Relaxed point defects in Cu2GeO3 (Cc)

Each is one defect in a periodic cell, named by the atoms that it adds and removes. Nearby atoms may have rearranged, and its site needn't be the most stable one. Unless it was free, the lattice is the bulk crystal's, which may come from another functional.

Lu in place of one Ge atom (Cu24Ge11LuO36, charge -1), relaxed in r2SCAN:
72
Lattice="-6.5799 -5.3243 -5.1152 -6.5799 5.3243 -5.1152 3.2938 0 -10.2103" pbc="T T T"
Lu -7.987 1.004 -17.916
O -8.038 0.467 -15.885
O -5.113 -0.861 -15.827
O -5.242 2.914 -15.536
Ge -3.417 -0.867 -15.355
Ge -8.938 -0.923 -15.263
Cu -3.85 -3.847 -15.155
Cu -6.553 1.463 -15.233
Cu -2.99 3.121 -14.704
Cu -5.823 -2.116 -14.622
O -3.302 -0.367 -13.621
O -8.926 -0.592 -13.475
O -3.425 -4.454 -13.356
O -5.972 0.858 -13.334
O -6.154 -2.999 -13.007
O -3.368 2.427 -13.002
Cu -1.737 -1.228 -12.759
Ge -9.79 0.857 -12.814
Ge -4.294 0.946 -12.826
Cu -3.937 4.391 -12.823
Cu -7.458 -1.545 -12.574
Cu -3.992 -3.227 -12.1
Cu -6.716 2.031 -12.079
Cu -1.146 2.174 -12.08
O -9.656 0.427 -11.066
O -4.146 0.447 -11.084
O 1.386 0.399 -11.088
O -6.796 -0.867 -10.769
O -1.271 -0.804 -10.784
O -4.022 4.422 -10.746
O -4.175 -2.364 -10.456
O -6.966 2.94 -10.464
Ge -10.459 -1.055 -10.354
O -1.412 2.921 -10.374
Ge -5.105 -0.877 -10.293
Ge 0.413 -0.91 -10.273
Cu -5.442 -3.979 -10.082
Cu -2.641 1.326 -10.141
Cu -8.28 1.431 -10.088
Cu -2.002 -2.127 -9.639
Cu -4.739 3.167 -9.568
Cu -7.433 -2.123 -9.511
O -10.335 -0.641 -8.644
O 0.574 -0.512 -8.525
O -4.971 -0.45 -8.535
O -2.094 0.646 -8.305
O -4.896 -4.49 -8.219
O -7.622 0.841 -8.244
O -2.268 -3.003 -7.97
O -4.998 2.344 -7.917
O -7.703 -2.932 -7.848
Ge -0.418 0.78 -7.764
Ge -5.938 0.872 -7.745
Cu -3.484 -1.42 -7.617
Cu -6.275 3.987 -7.587
Cu -9.036 -1.231 -7.405
Cu -2.805 1.952 -7.146
Cu -5.553 -3.204 -7.007
Cu -8.313 2.149 -7.047
O -5.788 0.443 -5.988
O -0.257 0.404 -5.998
O -2.93 -0.649 -5.811
O -5.563 4.29 -5.763
O -2.909 2.819 -5.492
O -5.793 -2.355 -5.35
Ge -1.275 -0.868 -5.202
Cu -4.222 1.245 -5.045
Cu -3.561 -1.905 -4.548
O -1.107 -0.394 -3.458
O -3.74 0.93 -3.112
O -3.633 -2.555 -2.839
Ge -2.052 0.907 -2.607

Lu in place of one Ge atom (Cu24Ge11LuO36, charge +1), relaxed in r2SCAN:
72
Lattice="-6.5799 -5.3243 -5.1152 -6.5799 5.3243 -5.1152 3.2938 0 -10.2103" pbc="T T T"
Lu -8.154 0.879 -17.884
O -5.123 -0.75 -15.761
O -8.085 0.549 -15.796
O -5.148 2.839 -15.723
Ge -3.411 -0.797 -15.328
Cu -6.409 1.386 -15.33
Ge -8.964 -0.862 -15.179
Cu -3.868 -3.774 -15.09
Cu -3.059 3.067 -14.735
Cu -5.855 -2.066 -14.63
O -3.257 -0.356 -13.596
O -8.991 -0.594 -13.387
O -3.597 -4.533 -13.331
O -5.984 0.863 -13.33
O -6.203 -3.015 -13.059
O -0.698 -2.606 -13.121
O -3.408 2.408 -13.002
Cu -1.274 -0.766 -12.765
Ge -4.304 0.9 -12.812
Cu -3.993 4.295 -12.796
Ge -9.835 0.87 -12.713
Cu -7.453 -1.522 -12.528
Cu -4.135 -3.286 -12.073
Cu -6.733 2.016 -12.057
Cu -1.146 2.26 -12.034
O -4.127 0.432 -11.062
O 1.392 0.402 -11.052
O -9.686 0.441 -10.963
O -1.188 -0.955 -10.78
O -4.017 4.464 -10.765
O -6.743 -0.911 -10.744
O -4.144 -2.403 -10.428
O -6.989 2.927 -10.439
Ge -10.462 -1.081 -10.3
Ge 0.51 -1.007 -10.293
O -1.456 2.971 -10.313
Ge -5.056 -0.898 -10.241
Cu -2.713 1.446 -10.147
Cu -5.458 -3.946 -10.037
Cu -8.295 1.436 -9.952
Cu -1.974 -2.292 -9.703
Cu -4.774 3.147 -9.667
Cu -7.414 -2.108 -9.462
O -10.431 -0.762 -8.565
O 0.554 -0.623 -8.527
O -4.887 -0.462 -8.498
O -2.092 0.665 -8.32
O -4.952 -4.526 -8.151
O -7.578 0.755 -8.155
O -2.319 -3.015 -7.951
O -5.023 2.362 -7.98
O -7.737 -2.887 -7.804
Cu -2.915 -1.121 -7.765
Ge -0.386 0.728 -7.801
Ge -5.881 0.847 -7.739
Cu -5.869 4.248 -7.698
Cu -8.803 2.106 -7.516
Cu -9.05 -1.095 -7.321
Cu -2.824 2.015 -7.188
Cu -5.642 -3.226 -6.966
O -0.249 0.413 -6.016
O -5.757 0.499 -5.959
O -2.913 -0.683 -5.76
O -5.556 4.234 -5.746
O -2.882 2.817 -5.485
O -5.846 -2.324 -5.338
Ge -1.239 -0.848 -5.182
Cu -4.136 1.257 -5.088
Cu -3.64 -1.95 -4.584
O -1.09 -0.386 -3.439
O -3.726 1.006 -3.073
Ge -2.014 0.914 -2.571

Lu in place of one Ge atom (Cu24Ge11LuO36, atomic moments summing to 1 μB), relaxed in r2SCAN:
72
Lattice="-6.5799 -5.3243 -5.1152 -6.5799 5.3243 -5.1152 3.2938 0 -10.2103" pbc="T T T"
Lu -7.968 1.021 -17.914
O -8.033 0.478 -15.885
O -5.107 -0.868 -15.83
O -5.236 2.92 -15.537
Ge -3.412 -0.864 -15.359
Ge -8.924 -0.912 -15.259
Cu -6.54 1.467 -15.232
Cu -3.831 -3.872 -15.129
Cu -3.004 3.104 -14.71
Cu -5.818 -2.11 -14.62
O -3.3 -0.354 -13.627
O -8.944 -0.6 -13.473
O -3.433 -4.494 -13.337
O -5.995 0.834 -13.337
O -6.158 -2.989 -13.011
O -3.419 2.433 -13.012
Cu -1.736 -1.207 -12.756
Ge -9.799 0.858 -12.808
Ge -4.319 0.931 -12.827
Cu -3.959 4.368 -12.794
Cu -7.455 -1.529 -12.567
Cu -3.99 -3.232 -12.105
Cu -6.729 2.022 -12.087
Cu -1.132 2.174 -12.077
O -9.659 0.428 -11.06
O -4.151 0.442 -11.086
O 1.392 0.403 -11.087
O -6.799 -0.875 -10.766
O -1.276 -0.808 -10.779
O -4 4.433 -10.783
O -4.172 -2.37 -10.461
O -6.967 2.938 -10.474
O -1.427 2.918 -10.376
Ge -10.463 -1.049 -10.349
Ge -5.106 -0.884 -10.292
Ge 0.411 -0.907 -10.282
Cu -5.442 -3.961 -10.079
Cu -2.65 1.331 -10.149
Cu -8.274 1.429 -10.078
Cu -1.998 -2.129 -9.629
Cu -4.748 3.166 -9.618
Cu -7.437 -2.115 -9.494
O -10.361 -0.652 -8.633
O -4.965 -0.454 -8.537
O 0.583 -0.505 -8.533
O -2.089 0.663 -8.312
O -4.905 -4.488 -8.214
O -7.617 0.841 -8.241
O -2.276 -3.003 -7.964
O -4.996 2.35 -7.95
O -7.7 -2.928 -7.835
Ge -0.414 0.784 -7.769
Ge -5.929 0.873 -7.754
Cu -3.482 -1.416 -7.611
Cu -6.242 3.993 -7.602
Cu -9.04 -1.226 -7.408
Cu -2.801 1.96 -7.148
Cu -5.553 -3.199 -6.996
Cu -8.305 2.15 -7.047
O -5.774 0.437 -5.996
O -0.244 0.406 -6.004
O -2.923 -0.646 -5.807
O -5.574 4.28 -5.75
O -2.931 2.813 -5.489
O -5.813 -2.378 -5.323
Ge -1.263 -0.862 -5.207
Cu -4.205 1.23 -5.05
Cu -3.553 -1.895 -4.54
O -1.095 -0.395 -3.46
O -3.734 0.931 -3.108
O -3.63 -2.536 -2.829
Ge -2.041 0.905 -2.611

Al in place of one Ge atom (AlCu24Ge11O36, charge -1), relaxed in r2SCAN:
72
Lattice="-6.5799 -5.3243 -5.1152 -6.5799 5.3243 -5.1152 3.2938 0 -10.2103" pbc="T T T"
Al -8.048 0.831 -17.934
O -7.969 0.41 -16.2
O -5.121 -0.912 -15.862
O -5.271 2.933 -15.618
Ge -8.894 -0.878 -15.387
Ge -3.435 -0.92 -15.358
Cu -6.573 1.384 -15.25
Cu -3.761 -3.977 -15.096
Cu -3.059 3.183 -14.734
Cu -5.8 -2.157 -14.629
O -8.788 -0.443 -13.623
O -3.297 -0.43 -13.615
O -5.934 0.922 -13.368
O -3.165 -4.524 -13.279
O -6.148 -2.996 -12.994
O -0.634 -2.981 -12.999
O -3.321 2.403 -13.041
Ge -9.737 0.9 -12.854
Ge -4.253 0.926 -12.853
Cu -4.029 4.368 -12.796
Cu -7.429 -1.477 -12.633
Cu -1.906 -1.506 -12.638
Cu -3.861 -3.27 -12.082
Cu -6.666 2.064 -12.076
Cu -1.13 2.141 -12.073
O -9.612 0.431 -11.111
O 1.386 0.444 -11.077
O -4.135 0.45 -11.098
O -6.787 -0.852 -10.804
O -1.277 -0.801 -10.788
O -4.018 4.426 -10.732
O -4.184 -2.377 -10.471
O -6.911 2.917 -10.427
O -1.425 2.923 -10.396
Ge -10.558 -0.898 -10.297
Ge -5.096 -0.881 -10.316
Ge 0.415 -0.888 -10.293
Cu -5.445 -3.981 -10.11
Cu -2.684 1.35 -10.079
Cu -8.208 1.368 -10.08
Cu -7.458 -2.099 -9.552
Cu -1.975 -2.085 -9.587
Cu -4.701 3.184 -9.514
O -10.44 -0.44 -8.581
O -4.965 -0.448 -8.554
O 0.579 -0.476 -8.536
O -4.842 -4.442 -8.248
O -7.64 0.739 -8.227
O -2.129 0.737 -8.203
O -7.687 -2.915 -7.881
O -2.236 -2.934 -7.926
O -5.043 2.333 -7.885
Ge -5.954 0.837 -7.729
Ge -0.424 0.796 -7.742
Cu -3.49 -1.329 -7.556
Cu -9.002 -1.265 -7.543
Cu -6.329 3.881 -7.545
Cu -8.391 2.086 -7.099
Cu -5.522 -3.212 -6.997
Cu -2.806 2.04 -7.012
O -5.795 0.409 -5.974
O -0.291 0.386 -5.978
O -2.945 -0.879 -5.654
O -5.655 4.451 -5.733
O -3.06 2.93 -5.387
O -5.797 -2.397 -5.339
Ge -1.255 -0.915 -5.157
Cu -4.351 1.348 -4.99
Cu -3.574 -2.115 -4.376
O -1.106 -0.41 -3.42
O -3.725 0.932 -3.126
Ge -2.044 0.928 -2.609

Al in place of one Ge atom (AlCu24Ge11O36, charge +1), relaxed in r2SCAN:
72
Lattice="-6.5799 -5.3243 -5.1152 -6.5799 5.3243 -5.1152 3.2938 0 -10.2103" pbc="T T T"
Al -8.13 0.807 -17.906
O -7.983 0.43 -16.17
O -5.164 -0.81 -15.857
O -5.187 2.868 -15.744
Ge -8.891 -0.874 -15.36
Ge -3.467 -0.821 -15.371
Cu -6.414 1.332 -15.371
Cu -3.773 -3.893 -15.081
Cu -3.105 3.138 -14.78
Cu -5.814 -2.11 -14.653
O -8.823 -0.482 -13.585
O -3.341 -0.38 -13.616
O -6.016 0.862 -13.383
O -3.247 -4.523 -13.271
O -3.433 2.422 -13.064
O -6.125 -3.001 -13.037
O -0.85 -2.935 -13.046
Ge -9.743 0.874 -12.809
Ge -4.343 0.935 -12.835
Cu -3.956 4.35 -12.804
Cu -7.371 -1.46 -12.617
Cu -1.982 -1.362 -12.566
Cu -3.916 -3.235 -12.074
Cu -6.727 2.03 -12.095
Cu -1.099 2.103 -12.043
O -9.622 0.447 -11.057
O 1.424 0.408 -11.07
O -4.149 0.456 -11.083
O -6.787 -0.867 -10.771
O -1.214 -0.9 -10.761
O -3.997 4.443 -10.793
O -4.194 -2.371 -10.429
O -6.921 2.898 -10.449
O -1.448 2.915 -10.393
Ge 0.495 -0.965 -10.31
Ge -5.098 -0.864 -10.265
Ge -10.543 -0.898 -10.242
Cu -5.447 -3.917 -10.121
Cu -2.704 1.367 -10.073
Cu -8.238 1.376 -9.953
Cu -4.728 3.161 -9.64
Cu -7.447 -2.102 -9.511
Cu -1.942 -2.116 -9.535
O 0.609 -0.519 -8.554
O -10.471 -0.448 -8.519
O -4.946 -0.402 -8.512
O -4.876 -4.478 -8.197
O -2.102 0.785 -8.207
O -7.599 0.799 -8.147
O -7.724 -2.926 -7.852
O -2.287 -2.941 -7.89
O -5.035 2.418 -7.938
Ge -0.385 0.775 -7.78
Ge -5.914 0.918 -7.707
Cu -5.704 4.337 -7.704
Cu -9.017 -1.349 -7.528
Cu -3.496 -1.321 -7.518
Cu -8.862 2.099 -7.472
Cu -5.558 -3.169 -6.991
Cu -2.747 2.053 -6.967
O -0.249 0.385 -6.006
O -5.788 0.509 -5.938
O -5.632 4.417 -5.713
O -2.919 -0.872 -5.627
O -5.861 -2.328 -5.34
O -3.051 2.925 -5.339
Ge -1.214 -0.904 -5.169
Cu -4.313 1.376 -4.946
Cu -3.659 -2.089 -4.409
O -1.028 -0.412 -3.437
O -3.711 0.881 -3.085
Ge -2.011 0.863 -2.609

Al in place of one Ge atom (AlCu24Ge11O36, atomic moments summing to 1 μB), relaxed in r2SCAN:
72
Lattice="-6.5799 -5.3243 -5.1152 -6.5799 5.3243 -5.1152 3.2938 0 -10.2103" pbc="T T T"
Al -8.127 0.818 -17.905
O -7.984 0.425 -16.173
O -5.164 -0.809 -15.855
O -5.186 2.869 -15.752
Ge -8.89 -0.877 -15.362
Ge -3.468 -0.825 -15.373
Cu -6.414 1.33 -15.379
Cu -3.776 -3.898 -15.076
Cu -3.103 3.137 -14.785
Cu -5.815 -2.111 -14.652
O -8.822 -0.476 -13.591
O -3.349 -0.374 -13.621
O -6.019 0.868 -13.384
O -3.242 -4.526 -13.265
O -3.429 2.418 -13.066
O -6.12 -3.008 -13.038
O -0.85 -2.926 -13.029
Ge -9.743 0.877 -12.813
Ge -4.347 0.937 -12.835
Cu -3.96 4.347 -12.81
Cu -7.376 -1.458 -12.619
Cu -1.995 -1.352 -12.566
Cu -3.915 -3.238 -12.067
Cu -6.73 2.03 -12.09
Cu -1.101 2.094 -12.035
O -9.622 0.444 -11.064
O 1.424 0.407 -11.068
O -4.155 0.454 -11.086
O -6.784 -0.863 -10.771
O -1.214 -0.893 -10.761
O -3.996 4.445 -10.79
O -4.187 -2.371 -10.422
O -6.915 2.902 -10.447
O -1.442 2.916 -10.39
Ge 0.494 -0.971 -10.312
Ge -5.097 -0.87 -10.264
Ge -10.545 -0.898 -10.243
Cu -5.469 -3.918 -10.125
Cu -2.714 1.362 -10.07
Cu -8.239 1.373 -9.963
Cu -4.723 3.156 -9.637
Cu -7.449 -2.101 -9.511
Cu -1.94 -2.112 -9.535
O 0.606 -0.525 -8.553
O -10.473 -0.437 -8.524
O -4.939 -0.401 -8.514
O -4.871 -4.468 -8.204
O -7.587 0.781 -8.154
O -2.102 0.782 -8.203
O -2.276 -2.944 -7.89
O -5.028 2.415 -7.933
O -7.721 -2.927 -7.85
Ge -0.387 0.775 -7.781
Ge -5.907 0.917 -7.707
Cu -5.705 4.344 -7.714
Cu -9.029 -1.343 -7.528
Cu -3.498 -1.324 -7.514
Cu -8.847 2.085 -7.502
Cu -5.558 -3.171 -6.989
Cu -2.751 2.049 -6.961
O -0.255 0.378 -6.009
O -5.791 0.507 -5.939
O -5.633 4.429 -5.711
O -2.919 -0.868 -5.625
O -5.853 -2.324 -5.343
O -3.045 2.932 -5.335
Ge -1.217 -0.907 -5.163
Cu -4.32 1.373 -4.942
Cu -3.647 -2.081 -4.389
O -1.03 -0.407 -3.435
O -3.71 0.877 -3.082
Ge -2.013 0.869 -2.605

Cr in place of one Ge atom (CrCu24Ge11O36, charge +2, atomic moments summing to 1.8 μB), loosely relaxed in r2SCAN:
72
Lattice="-6.5799 -5.3243 -5.1152 -6.5799 5.3243 -5.1152 3.2938 0 -10.2103" pbc="T T T"
Cr -8.113 1.037 -17.92
O -8.037 0.497 -16.143
O -5.164 -0.792 -15.895
O -5.292 2.884 -15.518
Ge -8.944 -0.87 -15.414
Ge -3.465 -0.888 -15.438
Cu -3.45 -4.262 -15.304
Cu -6.551 1.301 -15.22
Cu -5.842 -2.026 -14.642
Cu -3.074 3.23 -14.628
O -3.278 -0.447 -13.68
O -8.811 -0.502 -13.633
O -3.157 -4.381 -13.404
O -5.97 0.806 -13.312
O -0.665 -2.824 -13.152
O -5.97 -2.932 -13.012
O -3.384 2.355 -13
Ge -4.267 0.831 -12.854
Ge -9.741 0.832 -12.835
Cu -1.591 -1.168 -12.723
Cu -7.313 -1.244 -12.592
Cu -4.686 3.832 -12.591
Cu -3.937 -3.195 -12.219
Cu -6.651 2.085 -12.102
Cu -1.189 2.084 -12.135
O -9.619 0.429 -11.067
O -4.088 0.393 -11.1
O 1.394 0.373 -11.094
O -1.274 -0.875 -10.754
O -4.069 4.514 -10.777
O -6.711 -0.935 -10.746
O -4.091 -2.428 -10.487
O -6.962 2.944 -10.466
O -1.457 2.953 -10.492
Ge -5.014 -0.939 -10.285
Ge 0.419 -0.91 -10.26
Cu -5.262 -4.066 -10.152
Ge -10.595 -0.852 -10.223
Cu -8.192 1.365 -10.083
Cu -2.686 1.388 -10.087
Cu -4.736 3.236 -9.552
Cu -7.44 -2.123 -9.503
Cu -1.961 -2.142 -9.534
O -10.477 -0.378 -8.492
O -4.882 -0.444 -8.542
O 0.559 -0.44 -8.515
O -4.85 -4.52 -8.23
O -7.549 0.901 -8.24
O -2.054 0.988 -8.219
O -2.25 -2.99 -7.881
O -7.864 -2.927 -7.877
O -4.97 2.398 -7.891
Ge -5.854 0.875 -7.758
Ge -0.363 0.928 -7.743
Cu -9.124 -1.374 -7.527
Cu -3.482 -1.431 -7.531
Cu -6.25 3.935 -7.542
Cu -5.549 -3.212 -7.087
Cu -8.2 2.08 -6.942
Cu -2.755 2.178 -6.948
O -5.75 0.413 -6.002
O -0.232 0.452 -5.995
O -2.912 -0.756 -5.715
O -5.718 4.526 -5.637
O -5.869 -2.4 -5.43
O -3.144 2.949 -5.287
Ge -1.227 -0.841 -5.207
Cu -4.337 1.387 -4.977
Cu -3.7 -2.086 -4.628
O -1.101 -0.423 -3.443
O -3.812 0.731 -3.082
Ge -2.1 0.848 -2.621

Cr in place of one Ge atom (CrCu24Ge11O36, atomic moments summing to 1.8 μB), loosely relaxed in r2SCAN:
72
Lattice="-6.5799 -5.3243 -5.1152 -6.5799 5.3243 -5.1152 3.2938 0 -10.2103" pbc="T T T"
Cr -7.984 1.09 -17.905
O -7.989 0.468 -16.141
O -5.136 -0.857 -15.901
O -5.281 2.912 -15.545
Ge -8.906 -0.898 -15.434
Ge -3.442 -0.891 -15.43
Cu -6.529 1.338 -15.255
Cu -3.674 -4.208 -15.197
Cu -5.814 -2.08 -14.639
Cu -3.067 3.235 -14.629
O -8.804 -0.514 -13.651
O -3.283 -0.462 -13.667
O -3.053 -4.272 -13.392
O -5.96 0.803 -13.349
O -0.436 -2.775 -13.1
O -5.968 -2.918 -12.975
O -3.368 2.344 -13.008
Ge -9.771 0.799 -12.863
Ge -4.266 0.835 -12.861
Cu -1.671 -1.275 -12.722
Cu -7.312 -1.288 -12.608
Cu -4.69 3.852 -12.612
Cu -3.801 -3.173 -12.117
Cu -1.192 2.042 -12.124
Cu -6.665 2.079 -12.146
O -9.623 0.402 -11.103
O -4.118 0.404 -11.103
O 1.374 0.376 -11.102
O -4.024 4.461 -10.799
O -6.739 -0.894 -10.745
O -1.295 -0.834 -10.735
O -6.966 2.949 -10.514
O -1.405 2.932 -10.486
O -4.131 -2.406 -10.427
Ge -5.048 -0.908 -10.262
Ge 0.399 -0.906 -10.256
Ge -10.589 -0.866 -10.222
Cu -5.395 -3.961 -10.088
Cu -2.69 1.34 -10.085
Cu -8.225 1.376 -10.125
Cu -4.715 3.23 -9.552
Cu -7.444 -2.121 -9.512
Cu -1.98 -2.108 -9.531
O -10.41 -0.364 -8.513
O -4.914 -0.426 -8.52
O 0.569 -0.412 -8.52
O -7.55 0.916 -8.278
O -4.894 -4.584 -8.214
O -2.04 0.986 -8.222
O -7.836 -2.965 -7.89
O -2.301 -3.014 -7.923
O -4.952 2.404 -7.891
Ge -5.877 0.913 -7.745
Ge -0.356 0.942 -7.726
Cu -6.22 3.995 -7.554
Cu -3.56 -1.488 -7.486
Cu -9.107 -1.397 -7.532
Cu -5.578 -3.275 -7.039
Cu -8.271 2.145 -7.038
Cu -2.744 2.17 -6.944
O -5.778 0.449 -5.991
O -0.245 0.447 -5.983
O -2.933 -0.733 -5.723
O -5.698 4.508 -5.641
O -5.82 -2.379 -5.424
O -3.108 2.949 -5.283
Ge -1.253 -0.856 -5.219
Cu -4.341 1.393 -4.97
Cu -3.747 -2.12 -4.657
O -1.123 -0.451 -3.453
O -3.822 0.702 -3.088
Ge -2.115 0.831 -2.636

Cr in place of one Ge atom (CrCu24Ge11O36, charge +1, atomic moments summing to 0.8 μB), loosely relaxed in r2SCAN:
72
Lattice="-6.5799 -5.3243 -5.1152 -6.5799 5.3243 -5.1152 3.2938 0 -10.2103" pbc="T T T"
Cr -8.034 1.087 -17.889
O -8.027 0.477 -16.136
O -5.144 -0.856 -15.908
O -5.303 2.897 -15.538
Ge -8.923 -0.907 -15.425
Ge -3.449 -0.895 -15.442
Cu -3.566 -4.214 -15.258
Cu -6.567 1.323 -15.233
Cu -5.817 -2.069 -14.63
Cu -3.07 3.24 -14.633
O -3.289 -0.47 -13.676
O -8.801 -0.519 -13.642
O -3.073 -4.28 -13.406
O -5.965 0.799 -13.342
O -0.528 -2.789 -13.116
O -5.937 -2.931 -12.972
O -3.359 2.335 -13.022
Ge -9.754 0.803 -12.855
Ge -4.267 0.833 -12.868
Cu -1.675 -1.254 -12.712
Cu -7.309 -1.28 -12.59
Cu -4.704 3.81 -12.604
Cu -3.861 -3.146 -12.181
Cu -1.197 2.036 -12.121
Cu -6.663 2.074 -12.132
O -9.632 0.424 -11.082
O -4.102 0.402 -11.112
O 1.388 0.379 -11.094
O -4.038 4.46 -10.803
O -6.738 -0.896 -10.736
O -1.289 -0.858 -10.749
O -4.137 -2.405 -10.461
O -6.959 2.937 -10.491
O -1.404 2.936 -10.488
Ge -5.041 -0.902 -10.273
Ge 0.405 -0.903 -10.261
Ge -10.604 -0.846 -10.211
Cu -5.366 -3.959 -10.092
Cu -2.684 1.342 -10.078
Cu -8.208 1.362 -10.109
Cu -4.72 3.226 -9.553
Cu -7.444 -2.126 -9.509
Cu -1.976 -2.114 -9.528
O -4.894 -0.414 -8.534
O 0.566 -0.426 -8.52
O -10.445 -0.346 -8.493
O -7.55 0.911 -8.252
O -4.874 -4.581 -8.221
O -2.028 1.016 -8.214
O -7.864 -2.952 -7.889
O -2.284 -3.009 -7.909
O -4.955 2.411 -7.88
Ge -5.866 0.907 -7.744
Ge -0.345 0.936 -7.725
Cu -6.197 3.991 -7.562
Cu -3.526 -1.454 -7.53
Cu -9.122 -1.383 -7.542
Cu -5.552 -3.246 -7.078
Cu -8.248 2.116 -6.994
Cu -2.748 2.188 -6.938
O -5.758 0.428 -5.995
O -0.231 0.446 -5.979
O -2.915 -0.762 -5.728
O -5.721 4.544 -5.63
O -5.829 -2.391 -5.435
O -3.137 2.963 -5.276
Ge -1.236 -0.857 -5.212
Cu -4.335 1.388 -4.962
Cu -3.732 -2.125 -4.663
O -1.111 -0.444 -3.447
O -3.822 0.69 -3.08
Ge -2.113 0.829 -2.631
